Relaxed surfaces of BiSb2Te3 (P-3m1)

Miller indices refer to the conventional cell with roughly a = 4.4 Å, c = 24.4 Å. A slab's termination, or an adsorbate's site, needn't be the most stable one. Unless it was free, the lattice is the bulk crystal's, which may come from another functional.

A (0001) slab with BiTe3 beyond the crystal's formula (4 Bi, 6 Sb and 12 Te atoms), relaxed in r2SCAN+rVV10:
22
Lattice="4.3401 0 0 -2.1701 3.7587 0 0 0 56.7871" pbc="T T F"
Te 0 0 7.244
Sb 2.17 1.253 8.896
Te 0 2.506 10.853
Bi 0 0 12.918
Te 2.17 1.253 14.667
Te 0 2.506 17.642
Bi 0 0 19.381
Te 2.17 1.253 21.455
Sb 0 2.506 23.4
Te 0 0 25.073
Sb 2.17 1.253 27.637
Sb 0 2.506 29.15
Te 0 0 31.714
Sb 2.17 1.253 33.387
Te 0 2.506 35.332
Bi 0 0 37.406
Te 2.17 1.253 39.146
Te 0 2.506 42.12
Bi 0 0 43.869
Te 2.17 1.253 45.935
Sb 0 2.506 47.891
Te 0 0 49.543

A (0001) slab with Sb2 beyond the crystal's formula (2 Bi, 6 Sb and 6 Te atoms), relaxed in r2SCAN+rVV10:
14
Lattice="4.3401 0 0 -2.1701 3.7587 0 0 0 40.4503" pbc="T T F"
Sb 2.17 1.253 7.227
Sb 0 2.506 8.741
Te 0 0 11.283
Sb 2.17 1.253 12.954
Te 0 2.506 14.904
Bi 0 0 16.977
Te 2.17 1.253 18.719
Te 0 2.506 21.731
Bi 0 0 23.473
Te 2.17 1.253 25.547
Sb 0 2.506 27.496
Te 0 0 29.167
Sb 2.17 1.253 31.709
Sb 0 2.506 33.224

A (0001) slab with Sb4Te4 beyond the crystal's formula (2 Bi, 8 Sb and 10 Te atoms), relaxed in r2SCAN+rVV10:
20
Lattice="4.3401 0 0 -2.1701 3.7587 0 0 0 52.8013" pbc="T T F"
Te 2.17 1.253 7.618
Sb 0 2.506 9.34
Te 0 0 11.151
Sb 2.17 1.253 13.437
Sb 0 2.506 14.962
Te 0 0 17.459
Sb 2.17 1.253 19.141
Te 0 2.506 21.118
Bi 0 0 23.187
Te 2.17 1.253 24.939
Te 0 2.506 27.863
Bi 0 0 29.615
Te 2.17 1.253 31.683
Sb 0 2.506 33.66
Te 0 0 35.342
Sb 2.17 1.253 37.839
Sb 0 2.506 39.365
Te 0 0 41.65
Sb 2.17 1.253 43.462
Te 0 2.506 45.183

A (0001) slab with Sb4Te4 beyond the crystal's formula (2 Bi, 8 Sb and 10 Te atoms), relaxed in r2SCAN+rVV10:
20
Lattice="4.3401 0 0 -2.1701 3.7587 0 0 0 52.8013" pbc="T T F"
Te 2.17 1.253 7.493
Sb 0 2.506 9.204
Te 0 0 11.042
Sb 2.17 1.253 13.311
Sb 0 2.506 14.837
Te 0 0 17.459
Sb 2.17 1.253 19.137
Te 0 2.506 21.106
Bi 0 0 23.174
Te 2.17 1.253 24.926
Te 0 2.506 27.875
Bi 0 0 29.628
Te 2.17 1.253 31.695
Sb 0 2.506 33.664
Te 0 0 35.342
Sb 2.17 1.253 37.965
Sb 0 2.506 39.49
Te 0 0 41.759
Sb 2.17 1.253 43.597
Te 0 2.506 45.309

A (0001) slab (2 Bi, 4 Sb and 6 Te atoms), relaxed in RPBE:
12
Lattice="4.3401 0 0 -2.1701 3.7587 0 0 0 36.0453" pbc="T T F"
Te 0 2.506 3.646
Bi 0 0 5.437
Te 2.17 1.253 7.578
Sb 0 2.506 9.595
Te 0 0 11.303
Sb 2.17 1.253 17.236
Sb 0 2.506 18.81
Te 0 0 24.742
Sb 2.17 1.253 26.45
Te 0 2.506 28.467
Bi 0 0 30.608
Te 2.17 1.253 32.399

A (0001) slab with H added as an adsorbate (6 Bi, 1 H, 12 Sb and 18 Te atoms, net moment 0.9 μB), relaxed in RPBE with the first 30 atoms held:
37
Lattice="0 7.5173 0 -6.5102 3.7587 0 0 0 36.0453" pbc="T T F"
Te -4.34 2.506 2.396
Te 0 2.506 2.396
Te -2.17 6.264 2.396
Bi 0 0 4.187
Bi -2.17 3.759 4.187
Bi -4.34 7.517 4.187
Te -2.17 1.253 6.328
Te -4.34 5.012 6.328
Te 0 5.012 6.328
Sb -4.34 2.506 8.345
Sb 0 2.506 8.345
Sb -2.17 6.264 8.345
Te 0 0 10.053
Te -2.17 3.759 10.053
Te -4.34 7.517 10.053
Sb -2.17 1.253 15.986
Sb -4.34 5.012 15.986
Sb 0 5.012 15.986
Sb -4.34 2.506 17.56
Sb 0 2.506 17.56
Sb -2.17 6.264 17.56
Te 0 0 23.492
Te -2.17 3.759 23.492
Te -4.34 7.517 23.492
Sb -2.17 1.253 25.2
Sb -4.34 5.012 25.2
Sb 0 5.012 25.2
Te -4.34 2.506 27.217
Te 0 2.506 27.217
Te -2.17 6.264 27.217
Bi -2.129 3.738 29.28
Bi -0.044 7.532 29.389
Bi -4.372 7.554 29.388
Te -2.223 1.295 31.131
Te -0.059 5.045 31.131
Te -4.581 5.155 31.454
H -5.871 5.887 32.298

A (0001) slab (6 Bi, 12 Sb and 18 Te atoms), relaxed in RPBE with the first 30 atoms held:
36
Lattice="0 7.5173 0 -6.5102 3.7587 0 0 0 36.0453" pbc="T T F"
Te -4.34 2.506 2.396
Te 0 2.506 2.396
Te -2.17 6.264 2.396
Bi 0 0 4.187
Bi -2.17 3.759 4.187
Bi -4.34 7.517 4.187
Te -2.17 1.253 6.328
Te -4.34 5.012 6.328
Te 0 5.012 6.328
Sb -4.34 2.506 8.345
Sb 0 2.506 8.345
Sb -2.17 6.264 8.345
Te 0 0 10.053
Te -2.17 3.759 10.053
Te -4.34 7.517 10.053
Sb -2.17 1.253 15.986
Sb -4.34 5.012 15.986
Sb 0 5.012 15.986
Sb -4.34 2.506 17.56
Sb 0 2.506 17.56
Sb -2.17 6.264 17.56
Te 0 0 23.492
Te -2.17 3.759 23.492
Te -4.34 7.517 23.492
Sb -2.17 1.253 25.2
Sb -4.34 5.012 25.2
Sb 0 5.012 25.2
Te -4.34 2.506 27.217
Te 0 2.506 27.217
Te -2.17 6.264 27.217
Bi -6.494 3.749 29.381
Bi -2.152 3.746 29.376
Bi -4.325 7.506 29.381
Te -4.325 5.001 31.163
Te -6.491 8.761 31.164
Te -2.154 8.756 31.164

A (0001) slab with N added as an adsorbate (6 Bi, 1 N, 12 Sb and 18 Te atoms, net moment 1 μB), relaxed in RPBE with the first 30 atoms held:
37
Lattice="0 7.5173 0 -6.5102 3.7587 0 0 0 36.0453" pbc="T T F"
Te -4.34 2.506 2.396
Te 0 2.506 2.396
Te -2.17 6.264 2.396
Bi 0 0 4.187
Bi -2.17 3.759 4.187
Bi -4.34 7.517 4.187
Te -2.17 1.253 6.328
Te -4.34 5.012 6.328
Te 0 5.012 6.328
Sb -4.34 2.506 8.345
Sb 0 2.506 8.345
Sb -2.17 6.264 8.345
Te 0 0 10.053
Te -2.17 3.759 10.053
Te -4.34 7.517 10.053
Sb -2.17 1.253 15.986
Sb -4.34 5.012 15.986
Sb 0 5.012 15.986
Sb -4.34 2.506 17.56
Sb 0 2.506 17.56
Sb -2.17 6.264 17.56
Te 0 0 23.492
Te -2.17 3.759 23.492
Te -4.34 7.517 23.492
Sb -2.17 1.253 25.2
Sb -4.34 5.012 25.2
Sb 0 5.012 25.2
Te -4.34 2.506 27.217
Te 0 2.506 27.217
Te -2.17 6.264 27.217
Bi -0.068 0.047 29.276
Bi -4.408 7.572 29.259
Bi -2.175 3.779 29.769
Te -2.184 8.631 31.178
Te -6.378 8.861 31.176
Te -4.917 5.339 31.535
N -3.179 4.41 31.648

A (0001) slab with N added as an adsorbate (6 Bi, 1 N, 12 Sb and 18 Te atoms, net moment 0.8 μB), relaxed in RPBE with the first 30 atoms held:
37
Lattice="0 7.5173 0 -6.5102 3.7587 0 0 0 36.0453" pbc="T T F"
Te -4.34 2.506 2.396
Te 0 2.506 2.396
Te -2.17 6.264 2.396
Bi 0 0 4.187
Bi -2.17 3.759 4.187
Bi -4.34 7.517 4.187
Te -2.17 1.253 6.328
Te -4.34 5.012 6.328
Te 0 5.012 6.328
Sb -4.34 2.506 8.345
Sb 0 2.506 8.345
Sb -2.17 6.264 8.345
Te 0 0 10.053
Te -2.17 3.759 10.053
Te -4.34 7.517 10.053
Sb -2.17 1.253 15.986
Sb -4.34 5.012 15.986
Sb 0 5.012 15.986
Sb -4.34 2.506 17.56
Sb 0 2.506 17.56
Sb -2.17 6.264 17.56
Te 0 0 23.492
Te -2.17 3.759 23.492
Te -4.34 7.517 23.492
Sb -2.17 1.253 25.2
Sb -4.34 5.012 25.2
Sb 0 5.012 25.2
Te -4.34 2.506 27.217
Te 0 2.506 27.217
Te -2.17 6.264 27.217
Bi -6.33 3.864 29.256
Bi -2.013 3.877 29.436
Bi -4.164 7.595 29.439
Te -4.268 5.053 31.122
Te -0.213 5.348 31.444
Te -1.987 8.42 31.445
N -1.439 6.689 32.369

A (0001) slab with N added as an adsorbate (6 Bi, 1 N, 12 Sb and 18 Te atoms), relaxed in RPBE with the first 30 atoms held:
37
Lattice="0 7.5173 0 -6.5102 3.7587 0 0 0 36.0453" pbc="T T F"
Te -4.34 2.506 2.396
Te 0 2.506 2.396
Te -2.17 6.264 2.396
Bi 0 0 4.187
Bi -2.17 3.759 4.187
Bi -4.34 7.517 4.187
Te -2.17 1.253 6.328
Te -4.34 5.012 6.328
Te 0 5.012 6.328
Sb -4.34 2.506 8.345
Sb 0 2.506 8.345
Sb -2.17 6.264 8.345
Te 0 0 10.053
Te -2.17 3.759 10.053
Te -4.34 7.517 10.053
Sb -2.17 1.253 15.986
Sb -4.34 5.012 15.986
Sb 0 5.012 15.986
Sb -4.34 2.506 17.56
Sb 0 2.506 17.56
Sb -2.17 6.264 17.56
Te 0 0 23.492
Te -2.17 3.759 23.492
Te -4.34 7.517 23.492
Sb -2.17 1.253 25.2
Sb -4.34 5.012 25.2
Sb 0 5.012 25.2
Te -4.34 2.506 27.217
Te 0 2.506 27.217
Te -2.17 6.264 27.217
N -4.301 2.781 29.259
Bi -6.268 3.911 30.005
Bi -2.319 3.913 29.99
Bi -4.294 8.028 30.078
Te -2.101 1.519 31.829
Te -4.292 5.269 31.803
Te -6.505 9.024 31.826

A (0001) slab with C added as an adsorbate (6 Bi, 1 C, 12 Sb and 18 Te atoms, net moment 2 μB), relaxed in RPBE with the first 30 atoms held:
37
Lattice="0 7.5173 0 -6.5102 3.7587 0 0 0 36.0453" pbc="T T F"
Te -4.34 2.506 2.396
Te 0 2.506 2.396
Te -2.17 6.264 2.396
Bi 0 0 4.187
Bi -2.17 3.759 4.187
Bi -4.34 7.517 4.187
Te -2.17 1.253 6.328
Te -4.34 5.012 6.328
Te 0 5.012 6.328
Sb -4.34 2.506 8.345
Sb 0 2.506 8.345
Sb -2.17 6.264 8.345
Te 0 0 10.053
Te -2.17 3.759 10.053
Te -4.34 7.517 10.053
Sb -2.17 1.253 15.986
Sb -4.34 5.012 15.986
Sb 0 5.012 15.986
Sb -4.34 2.506 17.56
Sb 0 2.506 17.56
Sb -2.17 6.264 17.56
Te 0 0 23.492
Te -2.17 3.759 23.492
Te -4.34 7.517 23.492
Sb -2.17 1.253 25.2
Sb -4.34 5.012 25.2
Sb 0 5.012 25.2
Te -4.34 2.506 27.217
Te 0 2.506 27.217
Te -2.17 6.264 27.217
Bi -2.04 3.788 29.278
Bi -4.249 7.616 29.278
Bi -0.037 7.496 29.644
Te -2.258 1.385 31.169
Te -6.44 8.628 31.169
C -5.346 4.432 31.39
Te -3.617 5.429 31.597

A (0001) slab with C added as an adsorbate (6 Bi, 1 C, 12 Sb and 18 Te atoms, net moment 1.9 μB), relaxed in RPBE with the first 30 atoms held:
37
Lattice="0 7.5173 0 -6.5102 3.7587 0 0 0 36.0453" pbc="T T F"
Te -4.34 2.506 2.396
Te 0 2.506 2.396
Te -2.17 6.264 2.396
Bi 0 0 4.187
Bi -2.17 3.759 4.187
Bi -4.34 7.517 4.187
Te -2.17 1.253 6.328
Te -4.34 5.012 6.328
Te 0 5.012 6.328
Sb -4.34 2.506 8.345
Sb 0 2.506 8.345
Sb -2.17 6.264 8.345
Te 0 0 10.053
Te -2.17 3.759 10.053
Te -4.34 7.517 10.053
Sb -2.17 1.253 15.986
Sb -4.34 5.012 15.986
Sb 0 5.012 15.986
Sb -4.34 2.506 17.56
Sb 0 2.506 17.56
Sb -2.17 6.264 17.56
Te 0 0 23.492
Te -2.17 3.759 23.492
Te -4.34 7.517 23.492
Sb -2.17 1.253 25.2
Sb -4.34 5.012 25.2
Sb 0 5.012 25.2
Te -4.34 2.506 27.217
Te 0 2.506 27.217
Te -2.17 6.264 27.217
Bi -2.16 3.695 29.326
Bi -6.41 3.819 29.344
Bi -4.402 7.569 29.335
Te -4.016 5.203 31.307
Te -0.295 5.2 31.301
Te -2.157 8.427 31.303
C -2.151 6.282 31.882

A (0001) slab with O added as an adsorbate (6 Bi, 1 O, 12 Sb and 18 Te atoms), relaxed in RPBE with the first 30 atoms held:
37
Lattice="0 7.5173 0 -6.5102 3.7587 0 0 0 36.0453" pbc="T T F"
Te -4.34 2.506 2.396
Te 0 2.506 2.396
Te -2.17 6.264 2.396
Bi 0 0 4.187
Bi -2.17 3.759 4.187
Bi -4.34 7.517 4.187
Te -2.17 1.253 6.328
Te -4.34 5.012 6.328
Te 0 5.012 6.328
Sb -4.34 2.506 8.345
Sb 0 2.506 8.345
Sb -2.17 6.264 8.345
Te 0 0 10.053
Te -2.17 3.759 10.053
Te -4.34 7.517 10.053
Sb -2.17 1.253 15.986
Sb -4.34 5.012 15.986
Sb 0 5.012 15.986
Sb -4.34 2.506 17.56
Sb 0 2.506 17.56
Sb -2.17 6.264 17.56
Te 0 0 23.492
Te -2.17 3.759 23.492
Te -4.34 7.517 23.492
Sb -2.17 1.253 25.2
Sb -4.34 5.012 25.2
Sb 0 5.012 25.2
Te -4.34 2.506 27.217
Te 0 2.506 27.217
Te -2.17 6.264 27.217
Bi -2.151 3.754 29.323
Bi -4.335 7.538 29.321
Bi -0.077 7.475 29.546
Te -0.035 4.903 31.165
Te -2.284 8.798 31.163
O -5.492 4.357 31.37
Te -3.795 5.33 31.44
